Relaxed structures: amorphous SiO2/HfO2 with an oxide layer of 75% P and 25% Mg

Each slab has the added oxide between SiO2 below and HfO2 above. Learned potentials melted, quenched and relaxed it. DFT then relaxed only its middle, for up to 12 steps.

A slab (Hf24Mg2O113P6Si24), relaxed in r2SCAN:
169
Lattice="10.5 0 0 0 10.5 0 0 0 30" pbc="T T F"
O 6.418 1.572 5.402
O 6.151 4.342 5.428
O 4.098 6.416 5.404
O 1.29 6.825 5.448
O 9.166 7.465 5.548
O 8.534 3.008 5.575
O 7.341 9.453 5.709
O 0.769 2.7 5.974
Si 6.956 3.012 5.972
O 10.021 4.987 6.037
Si 5.498 5.743 6.036
O 6.619 6.899 5.98
O 4.811 10.078 5.968
Si 2.75 7.057 6.143
Si 6.309 0.128 6.162
Si 10.364 6.546 6.178
Si 7.791 7.989 6.262
O 2.642 0.963 6.432
Si 9.867 3.431 6.383
O 2.774 8.665 6.373
Si 3.431 10.082 6.796
Si 2.055 2.389 6.931
O 3.116 3.634 6.951
O 5.06 5.32 7.542
O 2.64 6.227 7.536
O 6.863 2.955 7.605
O 6.517 0.387 7.747
O 10.346 6.828 7.789
Si 3.524 4.917 7.895
O 8.091 8.083 7.87
O 9.66 3.035 7.958
O 3.594 10.123 8.403
O 1.585 2.335 8.489
Si 6.589 1.735 8.632
Si 9.029 7.041 8.709
O 8.13 5.674 8.883
Si 0.309 3.033 9.199
O 1.324 8.957 9.301
O 5.258 2.147 9.492
O 3.614 4.816 9.493
O 7.748 1.439 9.669
Si 2.675 9.786 9.688
O 1.176 4.24 9.933
O 9.598 7.683 10.082
O 9.589 10.258 10.115
Si 0.038 8.952 10.322
Mg 7.402 4.901 10.429
O 10.112 2.434 10.534
O 2.066 0.517 10.614
Si 8.169 0.253 10.668
Si 2.648 4.369 10.698
O 3.7 9.055 10.703
O 7.179 9.54 11.034
Si 4.952 2.241 11.096
O 3.608 3.147 11.33
O 6.448 2.909 11.647
O 4.858 0.774 11.738
O 0.64 9.144 11.825
O 2.34 5.485 11.859
Si 1.494 0.016 12.095
O 8.154 1.046 12.101
Si 4.199 9.799 12.071
Si 10.323 2.547 12.155
O 7.612 5.371 12.203
O 10.175 6.088 12.18
O 5.306 8.769 12.646
Si 6.958 8.947 12.573
O 0.505 1.166 12.673
O 8.879 3.129 12.737
O 0.818 3.694 12.657
Si 0.972 5.314 12.742
O 8.099 7.816 12.674
P 7.518 2.324 12.766
Si 8.681 6.319 12.87
O 2.828 10.112 12.928
O 7.201 9.926 13.81
O 6.892 2.226 14.066
O 1.079 5.739 14.322
O 9.089 6.091 14.479
O 4.706 0.44 14.789
O 6.5 7.638 15.027
P 10.378 5.932 15.367
Hf 6.261 9.73 15.497
O 4.72 5.963 15.806
P 4.194 1.211 16.02
O 4.247 2.732 15.951
O 10.233 4.635 16.155
P 5.763 7.023 16.213
O 0.159 7.127 16.218
O 2.782 0.727 16.368
O 7.977 9.934 16.466
O 5.14 8.341 16.827
O 10.35 0.265 16.902
O 5.313 0.681 17.037
Hf 4.075 4.503 17.099
O 2.201 4.389 17.358
O 6.571 6.511 17.405
P 9.012 10.354 17.509
Hf 1.578 0.586 18.042
Hf 0.281 4.175 18.105
Mg 0.355 7.708 18.144
O 8.409 0.977 18.332
O 5.454 3.624 18.326
O 9.28 9.087 18.41
O 1.613 9.19 18.444
O 8.827 3.787 18.63
O 4.166 5.986 18.641
O 3.401 1.656 18.699
O 10.27 5.937 18.82
O 0.47 2.196 18.908
Hf 5.555 7.636 19.023
O 4.189 9.278 18.982
Hf 5.269 0.51 19.14
O 6.628 9.566 19.485
P 5.898 3.554 19.78
O 6.58 2.151 19.921
O 7.312 7.194 19.911
Hf 8.963 2.216 19.951
O 1.979 4.092 20.13
Hf 8.707 5.613 20.148
O 1.838 7.298 20.196
O 1.727 0.396 20.286
O 6.838 4.617 20.255
Hf 3.016 5.79 20.314
Hf 8.416 9.008 20.346
Hf 2.714 9.098 20.297
Hf 2.63 2.19 20.439
O 4.588 3.667 20.662
O 9.361 0.337 20.76
O 4.448 7.4 20.782
O 9.605 7.447 20.827
O 4.312 0.594 20.864
O 9.668 3.916 20.898
O 3.198 2.166 22.439
O 8.447 2.166 22.442
O 3.198 5.668 22.439
O 8.447 5.667 22.441
O 3.198 9.166 22.438
O 8.448 9.164 22.441
O 0.475 2.163 22.641
O 5.727 2.165 22.637
O 0.475 5.663 22.639
O 5.727 5.664 22.636
O 0.476 9.164 22.638
O 5.726 9.166 22.635
Hf 4.615 0.416 22.923
Hf 9.865 0.411 22.926
Hf 4.614 3.916 22.922
Hf 9.863 3.912 22.927
Hf 4.614 7.415 22.921
Hf 9.863 7.412 22.926
Hf 1.951 2.163 24.026
Hf 7.2 2.164 24.026
Hf 1.951 5.662 24.026
Hf 7.2 5.664 24.026
Hf 1.952 9.162 24.025
Hf 7.199 9.164 24.025
O 3.248 0.414 24.395
O 6.055 0.415 24.448
O 8.497 0.413 24.399
O 3.246 3.915 24.394
O 6.055 3.916 24.45
O 8.496 3.916 24.4
O 3.248 7.415 24.397
O 6.056 7.415 24.448
O 8.497 7.415 24.401
O 0.806 0.412 24.451
O 0.806 3.913 24.454
O 0.807 7.413 24.451

A slab (Hf24Mg2O113P6Si24), relaxed in r2SCAN:
169
Lattice="10.5 0 0 0 10.5 0 0 0 30" pbc="T T F"
O 5.259 4.156 5.347
O 2.559 4.74 5.277
O 4.433 6.752 5.291
O 10.474 4.151 5.614
Si 4.066 5.213 5.725
O 2.59 8.597 5.723
O 5.955 1.586 5.832
O 5.133 9.379 5.787
O 7.864 3.404 6.024
O 10.284 9.016 6.002
Si 4.122 8.143 6.13
Si 6.244 3.152 6.211
Si 1.242 4.993 6.229
O 0.971 6.608 6.26
O 7.634 10.082 6.288
Si 6.064 0.06 6.445
Si 1.165 8.214 6.431
Si 9.262 3.897 6.689
Si 8.955 9.348 6.927
O 3.843 5.244 7.324
O 9.126 5.378 7.331
O 8.441 7.936 7.501
O 4.256 7.725 7.728
O 5.896 3.523 7.757
O 1.379 4.453 7.78
O 5.434 0.229 7.945
O 9.848 2.943 7.903
O 1.408 8.662 7.964
O 6.817 6.023 8.104
O 9.446 10.3 8.141
Si 8.358 6.497 8.181
Si 3.867 6.323 8.518
Si 6.134 4.733 8.818
Si 0.545 3.571 8.878
O 7.356 1.035 9.337
O 2.506 6.556 9.285
Si 5.781 0.703 9.427
Si 1.718 7.96 9.361
Si 8.773 0.292 9.543
O 4.855 5.497 9.522
O 1.465 2.52 9.724
O 8.679 6.439 9.762
O 4.959 1.973 10.031
O 7.073 4.118 9.963
O 0.064 4.687 9.998
O 0.334 7.523 9.992
O 9.66 1.398 10.313
O 2.561 8.949 10.281
O 5.475 9.979 10.447
Si 10.095 6.166 10.485
O 8.526 9.585 10.626
Si 1.745 2.095 11.294
O 2.017 0.52 11.612
Si 4.685 2.393 11.594
Si 7.137 4.165 11.585
Si 9.429 1.961 11.835
O 3.127 2.832 11.754
Si 2.444 9.472 11.796
O 8.35 3.132 11.951
O 5.668 3.566 12.092
O 10.275 6.341 12.091
Si 5.309 10.051 12.06
O 0.436 2.469 12.204
Si 8.312 9.706 12.245
O 7.265 5.574 12.274
O 5.066 1.095 12.502
O 3.928 9.28 12.48
O 1.324 8.602 12.589
O 8.871 0.68 12.692
O 6.731 9.523 12.671
Si 0.034 7.678 12.993
O 9.182 8.574 12.997
Mg 6.408 5.531 13.944
O 0.317 7.141 14.501
O 7.331 4.22 14.94
O 4.895 6.013 15.089
O 2.566 5.204 15.6
P 4.047 5.089 15.909
O 0.044 4.386 16.01
O 4.681 3.697 16.066
Hf 0.812 6.264 16.105
Hf 6.835 3.457 16.506
O 7.239 1.495 16.934
O 1.932 7.632 17.078
O 0.185 2.177 17.272
P 10.158 3.628 17.271
O 9.758 6.823 17.426
O 9.144 10.386 17.406
O 8.668 3.687 17.481
O 4.016 5.624 17.483
O 7.374 7.578 17.836
O 6.407 4.939 17.869
P 7.87 0.559 17.96
O 3.865 8.803 18.164
P 2.413 8.469 18.271
O 1.569 9.792 18.282
O 0.404 4.357 18.444
P 8.695 7.233 18.436
P 5.101 5.256 18.537
Mg 5.763 8.547 18.506
O 6.828 10.165 18.527
Hf 0.173 0.635 18.576
O 8.591 1.358 19.184
O 9.241 8.423 19.332
O 4.665 4.078 19.403
O 5.183 6.538 19.375
O 8.53 6.136 19.547
O 2.026 7.715 19.575
O 1.471 1.951 19.698
O 5.526 1.53 20.229
Hf 0.771 3.884 20.345
O 5.678 8.781 20.527
O 9.088 3.625 20.591
O 10.343 0.114 20.727
O 2.394 4.957 20.658
Hf 5.358 3.251 21.11
Hf 9.113 8.967 21.213
Hf 8.871 1.691 21.255
O 6.468 5.059 21.32
Hf 1.844 6.721 21.306
Hf 5.577 6.956 21.327
Hf 5.564 0.015 21.42
Hf 2.132 1.123 21.433
Hf 8.573 5.408 21.363
O 0.083 5.524 21.423
O 3.549 10.338 21.491
O 7.713 10.42 21.532
O 0.336 2.423 21.93
O 3.586 2.572 21.89
O 3.709 7.373 21.931
O 7.55 7.527 21.852
O 0.227 8.025 21.931
O 7.144 2.543 21.97
O 1.974 1.161 23.529
O 5.472 1.162 23.529
O 8.975 1.161 23.53
O 1.972 6.412 23.528
O 5.474 6.413 23.528
O 8.975 6.412 23.527
O 1.974 3.687 23.721
O 5.474 3.687 23.724
O 8.971 3.688 23.721
O 1.973 8.939 23.72
O 5.473 8.939 23.723
O 8.973 8.938 23.721
Hf 0.222 2.572 24.011
Hf 3.723 2.572 24.012
Hf 7.222 2.573 24.012
Hf 0.222 7.823 24.01
Hf 3.723 7.823 24.01
Hf 7.223 7.823 24.011
Hf 1.974 5.158 25.111
Hf 5.474 5.159 25.111
Hf 8.973 5.159 25.111
Hf 1.973 10.408 25.112
Hf 5.474 10.409 25.113
Hf 8.974 10.408 25.113
O 0.224 1.203 25.486
O 3.723 1.202 25.487
O 7.223 1.201 25.486
O 0.222 4.011 25.534
O 3.723 4.011 25.537
O 7.223 4.011 25.539
O 0.222 6.453 25.484
O 3.722 6.453 25.484
O 7.225 6.452 25.484
O 0.224 9.26 25.536
O 3.722 9.261 25.536
O 7.224 9.26 25.538

A slab (Hf24Mg2O113P6Si24), relaxed in r2SCAN:
169
Lattice="10.5 0 0 0 10.5 0 0 0 30" pbc="T T F"
O 8.712 0.802 5.365
O 3.571 0.845 5.532
O 0.924 1.578 5.48
O 3.072 6.178 5.521
O 9.361 3.34 5.607
O 2.744 3.464 5.621
O 8.337 8.736 5.807
O 6.132 10.405 5.763
Si 9.87 1.815 5.945
O 0.664 5.128 5.928
Si 2.43 1.911 6.049
O 8.807 6.131 6.017
O 4.128 8.732 5.991
Si 7.721 10.218 6.109
Si 2.249 4.91 6.17
Si 4.583 10.281 6.29
Si 9.651 4.77 6.351
Si 3.612 7.319 6.577
Si 8.448 7.494 6.847
O 9.931 1.533 7.549
O 4.711 6.505 7.456
O 7.008 7.413 7.541
O 2.352 7.602 7.587
O 2.51 1.845 7.676
O 7.852 10.403 7.721
O 2.392 4.998 7.794
O 4.439 0.126 7.893
O 9.295 4.494 7.924
O 9.434 7.773 8.125
O 7.606 2.42 8.217
O 6.715 4.896 8.305
Si 6.062 6.389 8.316
Si 8.604 1.15 8.402
Si 2.115 6.365 8.626
Si 3.667 1.329 8.695
Si 7.96 3.932 8.676
O 4.771 2.489 9.071
O 0.667 6.352 9.286
Si 10.118 7.534 9.549
O 5.678 6.908 9.77
O 8.978 0.876 9.943
O 3.115 6.411 9.89
O 0.368 8.862 10.096
O 3.045 0.917 10.155
O 8.267 3.882 10.236
O 2.789 3.723 10.386
Si 4.361 3.23 10.478
Si 4.511 6.186 10.63
O 9.134 7.004 10.727
O 5.066 4.656 10.783
O 0.245 4.225 11.19
Si 9.212 3.834 11.526
Si 8.841 0.861 11.571
Si 1.754 3.856 11.613
Si 0.637 9.301 11.643
O 4.563 2.164 11.706
Si 2.867 1.089 11.856
O 6.91 7.267 11.903
O 1.875 10.242 11.921
O 4.375 6.962 12.04
O 7.333 0.725 12.055
O 9.283 2.346 12.14
Si 8.333 6.62 12.059
O 9.791 10.125 12.111
O 5.308 9.474 12.214
O 1.876 2.384 12.28
O 8.527 5.044 12.409
O 0.947 7.794 12.366
O 2.188 5.206 12.52
Si 5.575 7.947 12.511
Hf 5.667 0.778 13.1
Si 1.476 6.493 13.164
O 3.566 0.779 13.382
O 8.851 7.36 13.486
O 0.168 5.767 13.933
O 5.787 7.645 14.102
O 6.395 2.158 14.604
P 9.581 6.626 14.617
O 2.179 7.115 14.55
O 6.118 10.089 14.697
O 1.436 9.522 14.816
Mg 2.33 0.725 14.957
P 5.925 8.685 15.243
O 10.366 7.717 15.443
P 1.406 8.177 15.409
O 1.003 2.094 15.569
O 8.71 5.891 15.558
O 4.533 8.638 15.9
P 6.684 2.365 16.081
O 7.072 8.267 16.104
O 7.12 3.83 16.346
O 7.802 1.471 16.675
O 3.047 0.313 16.816
O 10.422 4.077 16.809
O 5.38 2.091 16.886
P 0.76 2.795 16.865
O 1.822 8.05 16.879
Hf 8.483 4.878 17.388
O 2.108 3.034 17.641
Hf 3.668 8.95 17.648
Hf 3.799 1.705 18.033
O 0.064 1.914 17.996
Mg 7.183 8.14 17.98
O 5.227 7.921 18.4
Hf 8.608 0.99 18.503
O 7.314 6.144 18.465
O 9.79 6.656 18.549
O 9.854 9.862 18.452
O 7.222 10.02 18.572
O 8.483 3.327 18.699
O 3.846 5.842 18.908
O 4.512 10.41 18.874
Hf 0.348 8.325 18.977
O 4.293 3.351 19.135
O 2.309 8.873 19.326
O 2.331 1.319 19.802
Hf 0.94 2.714 19.787
P 3.655 4.587 19.766
Hf 5.58 6.689 19.953
O 7.457 1.368 20.234
O 2.205 4.311 20.174
O 7.236 7.997 20.315
Hf 8.725 6.498 20.37
Hf 6.372 10.079 20.352
Hf 3.285 10.185 20.576
O 10.016 1.783 20.701
Hf 8.053 3.362 20.664
O 7.131 5.125 20.707
O 9.735 4.666 20.82
O 10.123 8.045 20.79
O 4.605 4.979 20.935
O 4.777 8.548 20.91
O 4.875 0.899 21
O 3.419 3.05 22.57
O 8.673 3.068 22.569
O 3.424 6.539 22.575
O 8.676 6.568 22.568
O 3.418 10.062 22.578
O 8.671 10.057 22.577
O 0.696 3.061 22.771
O 5.948 3.059 22.757
O 0.703 6.562 22.768
O 5.949 6.555 22.759
O 0.697 10.058 22.783
O 5.943 10.06 22.773
Hf 4.827 1.311 23.059
Hf 10.084 1.311 23.061
Hf 4.828 4.806 23.053
Hf 10.083 4.814 23.055
Hf 4.835 8.305 23.057
Hf 10.084 8.309 23.066
Hf 7.412 3.063 24.149
Hf 7.417 6.559 24.149
Hf 2.167 3.057 24.158
Hf 2.167 6.553 24.16
Hf 2.168 10.057 24.167
Hf 7.415 10.061 24.157
O 3.458 1.31 24.535
O 8.703 1.317 24.523
O 3.457 4.797 24.529
O 8.704 4.818 24.52
O 3.459 8.301 24.523
O 8.707 8.31 24.533
O 1.017 1.312 24.592
O 6.265 1.316 24.582
O 1.014 4.811 24.587
O 6.263 4.81 24.579
O 1.019 8.303 24.597
O 6.268 8.307 24.581

A slab (Hf24Mg2O113P6Si24), relaxed in r2SCAN:
169
Lattice="10.5 0 0 0 10.5 0 0 0 30" pbc="T T F"
O 4.519 5.859 5.343
O 4.384 8.617 5.445
O 6.736 7.377 5.482
O 4.951 3.143 5.678
O 8.844 5.83 5.82
O 5.227 0.574 5.88
Si 5.155 7.275 5.866
O 8.979 3.137 6.019
O 2.621 10.382 6.132
O 0.638 4.596 6.277
Si 4.517 4.554 6.334
Si 8.043 7.101 6.417
Si 4.161 9.939 6.351
O 8.569 0.456 6.526
Si 9.541 4.578 6.536
O 9.036 8.365 6.479
O 1.422 2.11 6.587
Si 5.426 1.963 6.695
Si 8.461 1.982 7.041
O 3.075 4.313 7.027
Si 1.624 3.633 7.141
Si 1.598 0.597 7.168
O 6.899 2.22 7.26
Si 9.264 9.726 7.315
O 5.689 4.797 7.441
O 0.322 10.137 7.36
O 5.017 7.252 7.492
O 7.51 6.721 7.914
O 4.508 1.939 8.049
O 4.37 9.854 7.991
O 9.303 4.631 8.169
Si 6.006 6.187 8.213
O 9.339 2.092 8.422
O 2.257 0.732 8.646
O 1.1 3.578 8.694
Si 3.866 0.668 8.832
O 8.564 9.489 8.783
Si 10.008 3.449 9.054
O 5.731 6.06 9.809
O 0.364 8.648 9.941
Si 9.395 9.368 10.161
O 4.221 0.773 10.403
O 9.798 3.467 10.617
O 9.627 0.367 10.765
O 3.053 9.023 10.796
Si 1.518 8.593 11.098
O 8.587 8.54 11.298
Si 5.431 5.742 11.367
O 3.852 5.279 11.519
O 1.666 7.012 11.507
Si 4.025 10.124 11.52
O 6.664 4.702 11.818
O 5.474 9.479 11.808
O 1.339 4.406 11.983
Si 10.484 3.511 12.073
Si 2.374 5.673 12.13
O 1.04 9.805 12.107
Si 10.318 0.393 12.234
O 5.578 6.969 12.385
O 0.183 1.958 12.585
O 9.247 4.377 12.836
Si 8.715 8.628 12.933
O 3.448 0.077 12.985
P 7.549 4.136 13.017
Si 5.77 8.437 13.012
O 7.329 2.705 13.207
O 9.357 10.108 13.299
O 9.478 7.298 13.421
O 7.245 8.62 13.593
O 2.571 6.026 13.702
O 7.488 5.135 14.163
O 2.147 8.567 14.234
O 4.737 8.711 14.234
Si 3.393 9.639 14.341
O 0.655 4.288 14.635
Hf 9.528 5.755 14.667
Si 1.999 7.069 14.793
O 3.049 3.522 15.416
O 0.59 6.788 15.455
P 1.547 3.611 15.69
O 3.14 10.388 15.729
O 0.958 2.247 15.984
O 8.206 6.765 15.999
O 3.142 6.961 16.032
O 8.782 1.989 16.115
O 5.621 6.433 16.053
Mg 1.401 0.457 16.307
Mg 4.737 3.279 16.396
O 6.681 3.425 16.359
O 9.952 10.206 16.38
O 9.131 4.362 16.462
O 6.559 8.599 16.568
P 6.946 7.151 16.668
P 8.092 3.284 16.768
P 8.889 0.634 16.92
P 4.287 6.522 16.892
O 1.415 4.494 17.021
O 7.449 0.25 17.073
O 4.174 5.101 17.42
O 4.377 7.528 18.072
O 6.876 6.765 18.176
O 1.562 0.064 18.316
O 4.483 2.645 18.296
O 8.301 3.132 18.309
O 9.405 0.895 18.373
Hf 10.358 4.065 18.421
O 1.506 8.074 18.529
Hf 6.681 9.414 18.471
O 4.891 10.338 18.45
O 1.466 2.655 18.619
O 8.581 8.638 18.695
Hf 3.174 9.425 18.797
Hf 2.977 4.011 18.853
Hf 10.393 9.387 18.935
O 9.384 5.65 19.007
O 1.245 5.025 19.51
O 6.918 0.473 19.769
Hf 5.009 1.552 19.895
Hf 8.315 6.907 19.932
O 3.511 5.642 19.996
Hf 1.457 1.403 20.109
Hf 8.348 1.855 20.059
Hf 5.225 6.672 20.095
Hf 1.672 6.833 20.085
O 3.231 0.36 20.244
O 6.504 8.317 20.33
O 10.132 2.922 20.382
O 3.298 8.185 20.446
O 10.395 0.139 20.457
O 6.647 2.82 20.523
O 3.252 2.898 20.535
O 6.785 5.671 20.472
O 10.303 7.9 20.466
O 1.484 7.031 22.126
O 4.977 7.027 22.13
O 8.475 7.028 22.127
O 1.487 1.775 22.151
O 4.979 1.773 22.152
O 8.474 1.773 22.153
O 1.484 4.302 22.336
O 4.979 4.299 22.346
O 8.48 4.299 22.341
O 1.486 9.558 22.324
O 4.989 9.556 22.327
O 8.484 9.556 22.325
Hf 3.231 3.184 22.638
Hf 6.729 3.185 22.639
Hf 10.232 3.187 22.633
Hf 3.235 8.439 22.606
Hf 6.734 8.438 22.608
Hf 10.234 8.441 22.604
Hf 1.487 0.517 23.728
Hf 4.986 0.517 23.731
Hf 8.484 0.517 23.73
Hf 1.483 5.78 23.715
Hf 4.979 5.78 23.722
Hf 8.481 5.779 23.717
O 3.233 1.811 24.112
O 6.729 1.813 24.113
O 10.233 1.813 24.103
O 3.229 7.071 24.083
O 6.729 7.072 24.085
O 10.231 7.071 24.076
O 3.237 9.867 24.142
O 6.738 9.868 24.147
O 10.236 9.869 24.142
O 3.228 4.629 24.158
O 6.731 4.632 24.157
O 10.233 4.632 24.151

A slab (Hf24Mg2O113P6Si24), relaxed in r2SCAN:
169
Lattice="10.5 0 0 0 10.5 0 0 0 30" pbc="T T F"
O 7.79 6.24 5.361
O 4.939 6.402 5.413
O 10.41 6.859 5.351
O 6.233 4.165 5.586
O 9.533 4.225 5.691
O 2.525 7.428 5.736
O 0.733 9.463 5.722
O 2.498 0.951 5.901
Si 6.339 5.727 5.916
Si 9.263 5.832 5.944
O 10.414 1.648 6.007
O 7.831 2.153 5.983
O 5.089 1.95 6.145
Si 0.988 7.881 6.071
Si 1.001 0.464 6.349
Si 9.294 2.764 6.417
Si 6.422 2.822 6.453
Si 3.802 6.824 6.528
Si 3.625 1.691 6.812
O 2.949 3.075 7.299
O 6.349 5.993 7.523
O 4.55 7.909 7.493
O 3.467 5.588 7.561
O 9.305 6.053 7.568
O 0.857 7.606 7.674
O 1.061 4.887 7.91
O 0.977 0.293 7.955
O 3.947 0.714 8.046
O 9.174 3.035 8.04
O 6.599 3.22 8.04
O 7.126 8.416 7.998
Si 2.572 4.368 8.173
Si 5.906 7.375 8.228
Si 0.24 6.236 8.303
O 9.079 9.995 8.686
O 6.504 0.295 8.791
Si 7.905 3.385 9.018
Si 7.565 9.588 9.017
Si 0.034 10.493 9.213
Si 4.988 0.638 9.299
O 2.643 3.983 9.732
O 8.218 4.794 9.768
O 5.729 7.106 9.803
O 0.27 6.463 9.884
O 10.39 1.317 10.127
O 4.898 2.048 10.103
O 0.733 9.359 10.121
O 7.733 2.35 10.251
O 4.591 9.991 10.422
O 7.36 9.058 10.557
Si 6.647 7.668 11.001
Si 2.361 3.929 11.337
Si 8.386 5.234 11.334
Si 0.559 6.289 11.472
O 7.831 6.718 11.462
Si 0.092 1.603 11.714
Si 4.718 2.288 11.709
Si 1.06 9.246 11.702
O 1.228 2.799 11.769
O 1.905 5.432 11.764
Si 7.681 2.569 11.862
Si 3.946 10.095 11.922
O 3.845 3.631 11.969
O 9.869 5.312 11.954
O 2.649 9.175 11.974
O 3.699 1.142 12.242
O 7.601 4.148 12.22
O 0.528 7.769 12.155
O 5.619 7.632 12.25
O 0.522 0.149 12.369
O 9.128 1.986 12.373
O 6.206 2.06 12.365
O 4.906 9.688 13.2
P 5.373 8.275 13.646
O 4.347 7.474 14.413
O 6.594 8.31 14.54
O 5.694 5.049 15.759
O 7.29 3.136 16.044
Hf 5.687 6.987 16.049
O 0.619 4.222 16.119
O 4.801 2.844 16.619
P 6.048 3.755 16.59
Mg 9.184 3.387 16.743
O 8.722 5.259 17.108
O 7.355 7.318 17.158
P 1.188 4.882 17.326
O 1.566 9.62 17.251
O 1.731 1.683 17.413
O 1.375 6.419 17.392
O 4.373 7.251 17.383
O 8.934 1.605 17.599
O 2.717 4.519 17.722
O 6.194 4.277 18.044
P 8.28 6.391 17.963
P 1.991 0.306 18.071
Hf 3.493 2.577 18.185
Mg 0.607 8.167 18.166
O 3.526 0.51 18.416
O 0.352 4.407 18.537
O 9.435 7.139 18.69
P 8.325 0.889 18.759
Hf 3.237 6.446 18.763
O 6.805 1.059 18.943
O 8.694 9.884 18.938
O 7.519 5.958 19.268
O 1.277 0.186 19.456
O 2.131 7.927 19.465
O 4.763 2.838 19.72
O 2.154 2.782 19.922
O 4.89 6.192 20.027
O 9.012 1.419 20.085
Hf 6.122 4.503 20.062
O 5.291 9.508 20.388
Hf 0.789 4.213 20.495
O 9.134 4.321 20.512
O 2.276 5.605 20.473
Hf 5.55 1.005 20.65
Hf 8.779 6.505 20.891
O 10.204 8.142 20.983
Hf 8.908 9.723 21.036
Hf 1.713 1.246 21.131
O 6.774 2.897 21.152
O 7.579 8.124 21.194
Hf 5.424 7.88 21.35
Hf 1.66 7.386 21.354
O 3.615 0.795 21.636
Hf 8.705 2.729 21.6
O 7.234 0.388 21.727
O 0.299 2.691 21.708
O 7.029 5.629 21.686
O 0.15 5.834 21.736
O 0.069 0.15 21.787
O 3.54 7.642 21.918
O 1.84 4.116 23.326
O 5.338 4.115 23.326
O 8.839 4.115 23.328
O 1.837 9.365 23.328
O 5.34 9.365 23.33
O 8.839 9.366 23.33
O 1.84 1.391 23.522
O 5.342 1.39 23.522
O 8.839 1.389 23.527
O 1.843 6.641 23.52
O 5.339 6.64 23.523
O 8.84 6.639 23.526
Hf 0.09 0.276 23.814
Hf 3.59 0.278 23.811
Hf 7.09 0.276 23.816
Hf 0.091 5.527 23.811
Hf 3.59 5.526 23.811
Hf 7.089 5.527 23.811
Hf 1.841 2.863 24.909
Hf 5.341 2.861 24.91
Hf 8.84 2.862 24.911
Hf 1.842 8.111 24.91
Hf 5.339 8.111 24.912
Hf 8.841 8.111 24.912
O 0.091 1.714 25.337
O 3.591 1.714 25.336
O 7.089 1.714 25.341
O 0.091 4.153 25.28
O 3.59 4.154 25.283
O 7.086 4.153 25.282
O 0.093 6.961 25.335
O 3.591 6.964 25.338
O 7.088 6.965 25.336
O 0.09 9.401 25.284
O 3.586 9.405 25.281
O 7.089 9.404 25.287
